Relaxed structures: Ir3Mg on amorphous ZrO2

The learned potential PET-MAD made the oxide and the electrode by melting and quenching. DFT then relaxed the atoms toward forces of 0.1 eV/Å.

A periodic stack of oxide and electrode (Ir56Mg18O84Zr42), relaxed in r2SCAN:
200
Lattice="10.5 0 0 0 10.5 0 0 0 26.142" pbc="T T T"
O 3.631 4.921 0.028
O 8.916 1.053 0.138
Zr 3.894 2.884 0.182
Zr 4.386 9.658 0.174
Zr 1.709 6.24 0.529
O 3.779 7.574 0.532
O 0.758 0.684 0.996
Zr 10.449 2.795 1.05
O 8.614 7.755 0.976
Zr 9.878 9.499 1.042
O 3.472 0.759 1.115
Zr 7.169 1.197 1.332
O 5.672 2.913 1.441
O 0.858 4.575 1.404
O 0.735 7.844 1.435
O 8.477 3.077 1.733
O 5.811 6.352 1.845
O 5.52 9.005 1.806
Zr 7.14 4.6 1.913
O 8.159 9.968 2.036
O 3.151 3.088 2.205
O 2.651 6.208 2.455
Zr 7.27 8.062 2.485
O 2.86 9.164 2.577
Zr 2.167 0.545 2.679
Zr 4.232 7.599 2.775
O 8.206 6.045 2.933
O 0.62 2.457 3.124
O 6.348 1.205 3.287
O 0.427 9.8 3.299
Zr 1.918 4.346 3.407
Zr 4.774 2.702 3.452
Zr 1.328 7.792 3.484
O 6.349 4.099 3.77
O 0.486 5.878 3.775
O 3.37 1.19 4.149
O 5.82 7.734 4.052
O 8.327 8.315 4.245
O 8.854 1.034 4.349
O 3.655 4.201 4.487
O 3.042 7.618 4.547
Zr 9.215 6.286 4.662
Zr 10.194 2.594 5.01
O 8.967 4.222 5.08
Zr 9.793 9.812 5.125
O 0.148 7.945 5.23
Zr 7.034 0.986 5.252
O 1.295 3.691 5.313
O 5.383 2.282 5.455
Zr 6.824 4.216 5.745
O 5.645 10.075 5.709
Zr 6.599 8.152 5.834
O 7.485 6.234 5.886
Zr 3.99 0.743 6.15
O 0.126 0.897 6.153
O 2.58 9.838 6.278
O 8.102 9.727 6.359
Zr 3.142 4.143 6.628
O 2.183 5.925 6.585
Zr 2.969 7.811 6.647
O 7.571 2.458 6.679
O 5.226 4.719 6.755
O 4.952 7.546 6.758
O 2.671 2.11 6.888
Mg 1.452 0.459 7.548
Mg 5.473 6.148 8.169
Mg 8.369 9.252 8.306
Mg 6.45 2.324 8.474
Ir 2.543 6.118 8.745
Ir 3.772 2.061 8.752
Mg 9.533 1.595 9.126
Ir 0.067 7.092 9.114
Ir 2.279 8.743 9.231
Ir 8.008 6.644 9.373
Ir 1.613 3.603 9.484
Ir 10.465 9.609 9.711
Ir 4.134 4.437 9.873
Ir 6.351 8.376 9.885
Ir 4.307 10.271 10.031
Ir 1.833 0.877 10.132
Ir 6.971 0.247 10.214
Ir 6.781 4.603 10.318
Ir 9.692 4.883 10.284
Ir 4.07 7.25 10.377
Ir 5.274 2.233 10.939
Ir 7.998 2.574 11.019
Mg 1.713 5.728 11.187
Ir 0.12 2.641 11.267
Mg 9.635 7.316 11.493
Ir 9.349 0.245 11.651
Ir 2.781 2.853 11.714
Ir 6.426 6.702 11.888
Mg 1.911 8.927 11.854
Ir 5.204 9.07 12.143
Ir 4.957 4.512 12.272
Ir 3.708 0.607 12.533
Ir 7.727 8.9 12.525
Ir 1.145 0.905 12.845
Ir 6.871 0.973 12.76
Ir 3.831 6.77 12.824
Ir 10.264 4.725 12.881
Mg 7.444 4.354 13.114
Ir 9.116 2.245 13.438
Ir 2.522 4.645 13.57
Ir 1.252 6.986 13.582
Ir 10.089 9.062 13.565
Ir 4.869 2.563 13.923
Ir 8.577 6.821 13.878
Ir 3.359 8.862 14.147
Mg 5.96 7.819 14.456
Ir 5.239 0.072 14.639
Ir 0.896 2.917 14.685
Ir 4.994 5.152 14.804
Ir 7.948 10.217 14.884
Ir 2.583 0.752 15.053
Ir 10.441 0.532 15.182
Ir 9.199 4.256 15.27
Mg 7.201 2.28 15.504
Ir 2.883 6.463 15.622
Ir 1.331 8.818 15.662
Ir 7.135 5.552 15.786
Ir 3.26 3.7 15.884
Ir 10.236 6.952 15.862
Ir 7.878 7.943 16.347
Ir 0.94 4.821 16.474
Ir 4.567 1.649 16.619
Ir 3.65 9.603 16.802
Ir 10.075 2.375 16.933
Ir 6.295 9.904 16.887
Ir 8.829 0.164 17.23
Mg 5.203 7.338 17.271
Mg 5.535 4.152 17.511
Ir 1.103 0.1 17.617
Mg 9.014 5.229 17.698
Mg 1.653 7.413 17.937
Mg 2.058 2.626 17.965
Mg 6.979 1.687 18.524
Mg 9.002 8.554 18.7
Zr 3.931 0.299 18.998
O 5.228 6.503 19.123
O 6.446 3.639 19.326
O 0.208 7.839 19.476
O 3.156 2.421 19.683
O 8.829 5.486 19.667
O 2.252 6.263 19.653
O 5.716 0.918 20.03
O 7.567 8.469 20.135
Zr 0.953 9.821 20.097
Zr 6.946 6.578 20.196
O 3.056 9.154 20.227
O 8.235 1.775 20.25
Zr 0.361 5.936 20.34
Zr 3.775 7.268 20.45
Zr 5.015 2.928 20.633
O 0.262 3.827 20.627
Zr 8.472 3.63 20.865
O 9.557 9.787 21.027
Zr 7.559 10.49 20.984
O 1.225 0.98 21.27
Zr 1.927 2.724 21.369
O 3.813 4.383 21.49
O 5.614 7.421 21.526
O 7.167 5.133 21.661
O 3.896 1.779 22.14
O 6.359 2.794 22.169
O 0.086 6.17 22.241
O 3.198 6.877 22.345
O 6.097 10.176 22.533
O 1.203 8.984 22.617
O 9.014 3.45 22.841
O 8.412 0.593 22.874
Zr 9.847 9.638 23.071
O 1.671 3.872 23.178
Zr 6.122 8.244 23.292
O 8.203 8.306 23.28
Zr 3.428 4.976 23.387
Zr 5.296 1.442 23.491
Zr 6.772 4.377 23.674
Zr 10.353 4.904 23.831
Zr 2.522 8.169 23.801
O 5.344 5.964 23.851
O 0.233 0.835 24.031
O 8.359 5.614 24.034
O 4.677 3.496 24.242
O 4.417 8.901 24.211
Zr 8.89 1.902 24.364
O 6.987 2.47 24.595
O 2.234 6.336 24.595
O 3.781 1.136 24.851
Zr 8.631 7.308 25.16
O 9.851 9.015 25.182
Zr 1.781 0.813 25.269
O 9.953 3.402 25.293
O 6.557 7.755 25.304
O 10.403 6.188 25.429
O 2.272 9.384 25.474
O 1.903 2.68 25.998
O 6.798 4.937 26.035
Zr 5.232 6.258 25.984
O 6.034 0.36 26.062

A periodic stack of oxide and electrode (Ir56Mg18O84Zr42), relaxed in r2SCAN:
200
Lattice="10.5 0 0 0 10.5 0 0 0 26.2439" pbc="T T T"
O 8.331 9.812 0.008
O 5.829 10.204 0.018
Zr 2.052 3.217 0.306
O 3.069 1.351 0.45
Zr 9.378 3.327 0.598
Zr 6.814 5.865 0.619
Zr 7.266 0.955 0.728
O 0.611 4.755 0.919
O 2.852 6.51 1.306
Zr 1.828 8.47 1.544
O 8.583 5.061 1.607
O 10.444 7.214 1.561
Zr 8.916 8.692 1.595
O 0.197 2.27 1.721
O 7.848 2.639 1.855
O 0.211 9.711 2.065
O 5.669 1.101 2.234
O 3.143 3.315 2.194
O 5.765 5.019 2.227
O 3.344 9.713 2.339
O 8.237 0.057 2.39
Zr 3.659 1.295 2.533
O 7.653 7.526 2.621
Zr 3.714 5.243 2.747
Zr 10.378 5.624 2.847
Zr 10.263 0.958 3.211
Zr 7.293 4.027 3.313
O 1.773 0.959 3.523
O 2.039 7.844 3.53
O 1.697 5.174 3.694
O 5.794 9.263 3.846
Zr 6.865 0.599 4.019
O 9.184 4.497 4.041
O 4.488 6.802 3.984
Zr 3.848 8.87 4.103
O 6.176 2.698 4.239
O 8.675 1.629 4.453
O 10.128 6.91 4.461
O 4.016 0.756 4.558
O 3.945 4.244 4.646
Zr 6.982 7.763 4.574
O 6.941 5.583 4.809
O 8.06 9.433 4.853
O 0.586 2.595 5.009
O 10.482 10.427 5.214
Zr 1.914 4.031 5.405
Zr 1.411 7.255 5.47
Zr 1.956 0.669 5.565
O 2.589 9.142 5.674
Zr 4.951 5.723 5.844
O 6.274 0.789 5.942
Zr 4.922 2.335 5.886
Zr 9.011 5.461 5.899
O 5.587 7.587 6.234
O 2.917 2.461 6.326
O 0.512 5.264 6.263
Zr 9.557 1.863 6.361
O 2.912 5.98 6.404
O 8.26 7.302 6.362
Zr 9.273 9.16 6.461
O 8.529 3.624 6.617
O 5.605 4.052 6.767
O 0.452 8.089 7.021
O 0.841 1.243 7.184
Ir 5.948 0.54 7.923
Mg 7.014 3.315 7.943
Mg 6.026 8.247 8.102
Ir 8.43 0.147 8.43
Mg 2.691 5.681 8.396
Mg 1.592 2.092 8.713
Mg 0.531 8.3 9.012
Ir 4.178 9.883 9.496
Ir 4.634 2.017 9.593
Ir 9.222 2.309 9.606
Ir 0.065 4.495 9.736
Ir 5.088 4.716 9.88
Ir 7.997 4.686 9.887
Ir 4.092 7.306 9.987
Ir 0.102 0.184 10.298
Ir 2.67 3.908 10.319
Ir 6.458 0.104 10.38
Ir 6.586 6.693 10.403
Ir 9.352 6.681 10.468
Ir 8.521 9.042 10.576
Ir 6.835 2.681 10.668
Ir 1.604 6.444 10.704
Ir 2.619 1.081 10.891
Ir 2.309 8.988 11.001
Ir 0.498 2.549 11.567
Ir 8.645 1.187 11.856
Ir 4.461 3.167 11.946
Mg 5.117 8.747 11.914
Ir 10.322 5.02 12.202
Mg 4.768 5.809 12.372
Ir 5.247 0.906 12.512
Mg 10.259 8.11 12.477
Ir 0.829 0.152 12.693
Ir 7.443 7.192 12.678
Mg 7.087 4.035 12.828
Ir 2.291 4.479 12.871
Ir 2.644 7.273 12.926
Ir 7.436 9.71 12.872
Ir 3.085 9.852 13.394
Mg 2.674 1.916 13.59
Mg 9.791 2.86 13.891
Ir 8.803 5.591 14.14
Ir 7.106 1.554 14.194
Mg 9.36 0.128 14.348
Ir 0.895 5.917 14.402
Ir 6.179 8.297 14.641
Ir 6.061 5.77 14.723
Ir 1.035 8.585 14.711
Ir 4.808 3.373 14.849
Ir 4.955 0.233 14.91
Ir 8.78 8.206 14.882
Ir 3.475 5.707 15.115
Ir 3.691 8.287 15.259
Ir 2.098 3.572 15.454
Ir 7.504 3.765 15.543
Ir 2.419 0.121 15.935
Ir 10.138 4.155 16.097
Ir 7.172 10.091 16.272
Ir 8.835 1.664 16.533
Ir 10.497 6.947 16.509
Ir 6.118 1.889 16.648
Ir 10.426 10.023 16.557
Ir 8.114 6.028 16.65
Ir 0.837 1.911 16.893
Ir 3.673 2.284 17.11
Ir 6.315 7.65 17.121
Ir 1.931 5.456 17.293
Ir 4.148 6.75 17.42
Mg 4.607 10.103 17.436
Mg 1.958 8.425 17.484
Mg 5.6 4.559 17.625
Mg 8.704 8.366 17.69
Mg 8.48 3.725 18.129
Mg 9.136 0.434 18.861
O 0.984 5.16 19.226
O 4.606 9.703 19.273
O 1.801 8.339 19.484
O 8.577 8.961 19.476
O 5.868 3.847 19.571
Zr 2.738 6.235 19.716
Zr 4.12 2.78 19.899
Zr 6.479 8.968 19.919
O 8.797 3.614 20.026
Zr 10.413 8.539 20.418
O 10.141 0.118 20.531
O 9.403 6.656 20.643
Zr 3.154 9.535 20.679
O 3.227 4.438 20.774
Zr 10.267 4.825 20.752
O 2.839 1.173 20.942
O 7.277 0.066 20.998
O 3.804 7.457 21.055
O 6.628 7.488 21.241
O 5.467 2.004 21.321
Zr 7.028 3.442 21.262
O 4.924 9.583 21.729
O 1.293 6.364 21.791
O 1.469 9.21 21.902
Zr 8.993 0.188 22.208
O 0.696 3.672 22.343
O 9.504 8.655 22.291
O 8.698 4.714 22.379
Zr 8.322 6.771 22.461
O 7.961 2.067 22.604
Zr 1.89 1.648 22.695
O 6.096 4.309 22.732
Zr 4.963 7.645 22.732
Zr 5.966 0.54 22.755
Zr 2.406 4.965 22.83
O 10.411 1.274 23.166
O 3.132 3.134 23.351
Zr 1.062 7.897 23.456
O 7.568 10.065 23.645
O 4.205 5.712 23.676
O 6.807 7.235 23.732
Zr 9.466 3.109 23.777
O 3.061 7.853 23.768
O 2.718 0.378 23.881
O 9.776 6.827 23.866
O 5.17 9.3 24.07
O 5.285 1.674 24.344
Zr 5.07 3.749 24.34
O 1.584 5.823 24.54
O 0.607 2.853 25.215
O 9.228 4.606 25.162
Zr 6.904 8.766 25.159
Zr 3.917 10.431 25.419
O 8.424 2.072 25.547
Zr 3.438 6.679 25.529
O 0.824 8.078 25.562
O 6.399 4.367 25.707
O 3.531 4.4 25.832
Zr 10.263 6.3 25.798
O 5.439 7.126 26.048
O 8.26 7.283 26.205
O 3.181 8.76 26.217

A periodic stack of oxide and electrode (Ir56Mg18O84Zr42), relaxed in r2SCAN:
200
Lattice="10.5 0 0 0 10.5 0 0 0 26.346" pbc="T T T"
O 5.633 2.153 -0.002
O 6.757 7.213 0.062
O 3.049 1.911 0.188
Zr 7.758 2.21 0.21
O 9.651 3.193 0.294
Zr 4.079 3.836 0.382
O 5.889 4.835 0.455
O 1.458 7.97 0.489
Zr 7.453 9.115 0.482
O 0.809 0.528 0.803
O 8.54 0.501 0.911
O 8.743 5.71 1.225
O 9.48 8.735 1.213
O 6.001 10.342 1.342
O 3.533 5.484 1.433
O 3.354 10.146 1.453
Zr 5.536 6.449 1.659
O 1.378 3.081 1.825
O 0.694 5.527 1.861
O 7.557 3.002 2.029
O 4.404 8.024 2.012
Zr 2.597 1.424 2.319
O 4.082 3.136 2.42
Zr 9.754 3.956 2.368
O 7.189 8.075 2.431
Zr 9.945 0.091 2.461
Zr 2.356 8.399 2.54
Zr 9.12 7.215 2.732
O 9.873 1.96 3.207
Zr 5.966 2.354 3.236
Zr 2.384 4.678 3.202
Zr 5.306 9.577 3.182
O 1.506 10.312 3.182
O 0.37 8.085 3.395
O 5.883 5.788 3.453
O 4.301 0.87 3.611
O 8.83 5.315 3.643
O 6.826 0.56 3.745
O 2.572 6.631 3.694
O 0.527 4.267 4.169
O 3.548 9.038 4.177
O 9.181 9.87 4.163
O 2.145 2.111 4.262
O 6.395 3.29 4.761
O 8.728 7.369 4.91
O 6.225 8.796 4.946
Zr 6.599 6.707 5.004
Zr 2.727 0.204 5.2
Zr 0.315 2.318 5.194
O 3.063 4.674 5.241
Zr 0.034 8.736 5.492
Zr 7.588 10.161 5.451
Zr 9.595 5.42 5.568
O 0.719 0.353 5.659
O 9.097 3.344 5.674
O 0.624 6.712 5.849
Zr 2.887 6.739 5.868
O 4.944 6.692 6.103
O 7.495 5.418 6.31
O 2.142 8.793 6.298
O 6.828 1.205 6.47
O 3.575 1.388 6.56
Zr 7.258 3.259 6.626
O 9.094 9.46 6.714
O 1.196 3.174 6.786
Zr 3.22 3.592 6.929
O 5.303 3.698 7.163
Mg 5.195 1.14 7.568
Mg 5.504 5.678 7.786
Mg 2.456 8.659 8.317
Ir 0.741 4.182 8.589
Ir 2.834 5.88 8.551
Ir 8.853 10.386 8.557
Ir 8.891 2.501 8.908
Ir 8.829 5.087 8.905
Ir 6.717 8.921 9.18
Ir 0.388 6.701 9.288
Ir 6.865 0.993 9.806
Ir 4.628 7.593 9.766
Ir 4.617 10.266 9.762
Ir 4.687 2.422 9.939
Ir 0.738 9.954 9.888
Ir 0.614 2.037 10.002
Ir 6.928 3.791 9.989
Ir 9.01 8.224 9.982
Ir 7.014 6.49 10.052
Ir 2.487 3.706 10.566
Ir 4.747 5.024 10.585
Ir 2.744 1.075 10.898
Ir 10.438 4.713 10.944
Ir 9.135 0.699 10.984
Ir 2.469 6.379 11.152
Ir 2.931 8.969 11.223
Ir 0.507 8.018 11.579
Ir 7.749 2.506 12.029
Mg 6.024 9.824 12.002
Ir 6.889 4.98 12.291
Ir 8.974 6.559 12.253
Ir 4.855 6.991 12.283
Mg 5.012 2.62 12.467
Mg 1.12 2.681 12.542
Ir 8.695 9.184 12.506
Ir 0.939 10.314 12.678
Ir 3.241 4.755 13.021
Ir 0.796 5.915 13.201
Ir 3.401 0.286 13.322
Ir 9.451 4.037 13.265
Ir 6.941 7.54 13.512
Mg 2.754 7.863 13.595
Ir 9.271 1.127 13.677
Mg 10.309 8.317 14.265
Ir 7.388 3.093 14.486
Mg 5.536 5.308 14.513
Ir 4.993 9.074 14.542
Ir 5.64 1.044 14.562
Ir 3.527 2.704 14.658
Ir 1.329 1.349 14.793
Ir 7.601 9.76 14.751
Ir 1.293 4.042 14.898
Mg 8.744 5.906 15.06
Ir 1.589 6.645 15.632
Ir 1.907 9.361 15.586
Ir 9.781 2.79 15.677
Ir 9.979 10.406 16.017
Ir 3.463 4.923 16.064
Ir 6.65 7.705 16.141
Ir 4.062 7.362 16.171
Mg 3.784 0.53 16.31
Ir 7.614 1.296 16.345
Ir 5.415 3.048 16.259
Ir 10.389 8.013 16.912
Mg 7.9 3.979 17.032
Ir 5.805 5.496 17.271
Mg 0.417 5.006 17.372
Ir 8.16 9.284 17.47
Ir 8.318 6.598 17.92
Mg 9.669 1.682 18.003
Mg 2.333 8.3 18.068
Mg 3.92 3.781 18.275
Mg 6.286 1.532 18.506
Mg 5.589 7.462 18.988
O 1.163 5.547 19.338
O 2.268 9.944 19.315
O 3.65 7.607 19.619
O 4.663 1.104 19.686
O 0.121 2.012 19.7
O 6.663 3.014 19.813
Zr 7.144 4.967 19.772
Zr 9.992 6.659 19.845
O 10.207 8.713 19.947
O 3.86 4.168 20.138
Zr 0.518 0.009 20.221
O 6.003 9.106 20.193
Zr 4.057 9.727 20.258
Zr 8.092 9.07 20.509
O 9.105 4.775 20.595
Zr 2.755 5.912 20.604
O 6.107 6.368 20.811
Zr 5.016 2.636 21.07
O 9.053 0.185 21.178
Zr 10.362 3.378 21.225
O 8.844 7.383 21.552
O 1.854 7.445 21.654
O 1.182 0.507 21.988
O 1.369 4.472 21.958
O 3.772 10.004 22.181
O 6.06 1.3 22.322
O 6 4.024 22.431
O 3.557 2.596 22.506
O 3.694 5.656 22.462
O 9.351 2.521 22.634
Zr 5.675 6.095 22.706
O 7.607 9.323 22.78
Zr 8.929 0.71 23.284
O 4.779 7.932 23.26
Zr 2.574 0.939 23.359
Zr 2.528 7.956 23.417
Zr 5.696 9.862 23.358
Zr 8.979 7.655 23.596
Zr 2.575 4.334 23.708
O 7.343 6.382 23.884
O 0.406 8.363 23.885
Zr 5.902 2.633 24.016
O 1.594 2.53 24.14
O 4.527 0.928 24.299
O 7.441 1.173 24.533
O 2.19 6.337 24.518
O 10.372 0.748 24.738
O 4.38 4 24.653
O 2.411 9.777 24.653
O 7.425 3.683 25.01
O 9.711 6.224 25.09
O 8.783 9.059 25.103
O 5.874 9.504 25.321
Zr 0.286 9.455 25.729
O 1.912 4.283 25.832
Zr 7.752 5.527 25.816
Zr 0.933 2.34 26.1
Zr 4.547 0.297 26.304
Zr 0.92 6.083 26.26

A periodic stack of oxide and electrode (Ir56Mg18O84Zr42), relaxed in r2SCAN:
200
Lattice="10.5 0 0 0 10.5 0 0 0 26.7286" pbc="T T T"
Zr 0.374 7.205 0.03
O 6.106 3.877 0.082
Zr 7.765 5.237 0.095
Zr 7.299 8.744 0.119
Zr 3.591 9.547 0.101
O 8.669 3.095 0.25
O 8.127 0.078 0.29
Zr 6.823 1.925 0.372
Zr 4.247 5.939 0.513
O 2.236 6.114 0.687
O 10.493 1.373 1.066
O 0.658 3.819 1.338
O 8.387 7.387 1.328
O 4.013 7.946 1.347
O 0.075 9.144 1.445
O 2.717 0.107 1.538
O 5.301 1.523 1.738
O 3.545 4.226 1.789
O 6.266 9.132 2.012
O 8.144 4.684 2.138
O 0.316 6.609 2.111
O 5.628 6.105 2.175
Zr 9.416 2.984 2.282
O 7.713 1.854 2.364
Zr 1.006 0.247 2.508
Zr 1.673 5.118 2.454
Zr 4.019 2.535 2.857
Zr 9.538 7.924 3.002
Zr 5.037 7.828 3.096
Zr 6.787 0.235 3.195
O 8.578 9.753 3.414
O 2.29 1.697 3.601
Zr 6.894 5.238 3.574
O 10.189 1.569 3.669
O 3.095 6.918 3.747
O 10.38 4.178 3.829
O 5.342 3.805 3.942
O 0.614 9.369 4.096
O 8.153 6.781 4.21
O 5.166 1.22 4.343
O 2.557 4.19 4.33
O 5.97 9.141 4.549
O 0.2 6.834 4.847
Zr 0.955 2.716 4.93
O 5.601 6.505 4.855
Zr 1.939 7.93 5.045
O 7.777 4.075 5.065
Zr 9.442 0.129 5.207
O 7.627 1.098 5.153
Zr 3.958 5.293 5.319
Zr 6.234 2.653 5.507
Zr 9.536 5.33 5.584
O 3.177 9.42 5.624
Zr 7.259 7.779 6.023
Zr 4.927 10.209 5.996
O 0.323 1.244 6.118
O 8.775 8.972 6.083
O 2.819 6.548 6.379
O 0.254 4.026 6.457
O 4.929 4.043 6.532
O 5.321 1.46 6.939
O 8.197 6.208 6.909
O 6.014 8.95 7.165
Mg 4.461 2.858 8.107
Mg 2.417 6.745 8.266
Mg 0.533 3.647 8.445
Mg 8.338 5.88 8.961
Mg 6.256 9.261 9.144
Mg 5.182 5.933 9.783
Ir 0.424 5.989 9.858
Mg 2.866 0.446 10.119
Ir 2.743 3.513 10.054
Mg 7.628 1.853 10.221
Ir 1.57 8.398 10.15
Ir 9.498 8.185 10.278
Ir 5.057 2.894 10.62
Ir 9.379 3.83 10.589
Ir 2.849 6.068 10.705
Ir 4.202 8.492 10.701
Ir 0.705 2.103 10.847
Ir 7.008 7.433 10.857
Ir 5.426 0.47 11.125
Ir 0.12 10.286 11.135
Ir 6.927 4.545 11.18
Ir 7.918 9.844 11.387
Ir 9.069 6.112 11.798
Ir 1.099 4.492 11.895
Mg 0.891 7.407 12.381
Ir 9.004 1.625 12.523
Ir 4.643 4.888 12.47
Mg 2.832 2.394 12.628
Ir 2.357 9.685 12.561
Ir 3.546 7.231 12.812
Ir 5.718 8.834 12.805
Ir 6.41 2.201 12.949
Ir 8.468 4.031 13.211
Ir 6.773 6.278 13.178
Ir 8.965 8.038 13.531
Ir 4.518 0.563 13.596
Ir 10.484 10.244 13.691
Ir 0.417 2.844 13.926
Ir 7.615 10.332 13.924
Ir 2.543 4.824 14.109
Ir 0.008 5.524 14.057
Ir 4.622 3.176 14.537
Ir 2.127 0.55 14.711
Ir 4.74 6.228 14.777
Ir 3.768 8.88 14.827
Ir 7.949 2.188 15.048
Mg 1.117 7.889 15.192
Ir 6.919 8.13 15.228
Ir 7.037 4.817 15.405
Ir 9.228 9.26 15.803
Ir 9.546 4.023 15.949
Ir 9.017 6.637 15.867
Ir 10.214 1.159 15.953
Ir 4.352 0.854 16.221
Mg 1.961 2.736 16.204
Ir 1.286 5.378 16.463
Ir 7.134 0.208 16.582
Ir 3.935 4.656 16.643
Ir 5.961 2.783 16.728
Ir 3.163 7.15 16.813
Ir 5.83 6.515 17.088
Ir 5.184 9.062 17.083
Mg 2.376 9.873 17.121
Ir 8.421 2.392 17.616
Ir 8.053 5.086 17.828
Ir 7.657 8.323 17.851
Ir 3.725 2.6 18.231
Mg 10.297 6.737 18.235
Mg 9.555 10.338 18.249
Ir 0.089 3.875 18.277
Mg 5.69 0.869 18.736
Mg 5.479 4.506 18.841
Ir 2.636 5.005 18.802
Mg 4.088 7.602 19.133
O 7.263 5.175 19.826
O 7.135 1.798 19.988
Zr 7.465 7.221 20.085
O 0.094 10.012 20.098
O 0.419 2.911 20.151
O 10.433 6.842 20.316
O 2.712 0.955 20.406
O 2.789 8.386 20.532
O 5.592 10.216 20.457
O 5.424 7.142 20.613
Zr 0.451 4.87 20.827
Zr 7.531 0.013 20.922
O 5.282 3.964 20.864
Zr 7.409 3.517 20.965
O 2.565 4.692 20.955
Zr 0.687 1.254 21.101
Zr 3.517 2.762 21.113
Zr 0.836 8.47 21.13
Zr 3.837 9.953 21.444
O 8.263 8.625 21.498
Zr 4.351 5.744 21.589
O 9.149 1.321 21.764
O 9.044 4.478 21.83
O 1.731 2.288 22.498
O 1.948 9.871 22.5
O 4.226 1.179 22.631
O 7.102 0.114 22.903
O 6.887 3.007 22.86
O 0.72 5.205 22.948
O 3.797 3.94 23.105
O 5.748 5.732 23.106
O 3.241 6.825 23.063
O 0.18 8.274 23.074
O 4.673 9.007 23.177
O 8.247 6.828 23.632
Zr 8.674 8.738 23.572
Zr 8.451 1.735 23.664
Zr 9.283 5.179 23.793
Zr 2.375 5.196 24.12
Zr 2.25 8.522 24.126
Zr 5.444 0.232 24.304
Zr 2.668 1.821 24.251
O 9.368 0.071 24.394
O 9.706 3.15 24.379
Zr 5.66 3.838 24.431
Zr 5.401 7.281 24.357
O 6.798 8.841 24.741
O 7.524 4.652 24.879
O 3.297 10.386 24.877
O 4.542 2.168 25.021
O 1.393 6.752 25.01
O 6.95 1.66 25.072
O 1.951 3.581 25.265
O 4.315 5.327 25.285
O 1.037 1.22 25.439
O 3.835 7.877 25.519
O 9.276 8.405 25.809
O 9.717 5.54 26.046
O 1.437 9.024 26.03
Zr 0.209 2.935 26.191
O 6.284 6.791 26.326
Zr 10.172 10.305 26.306
O 5.456 10.222 26.38
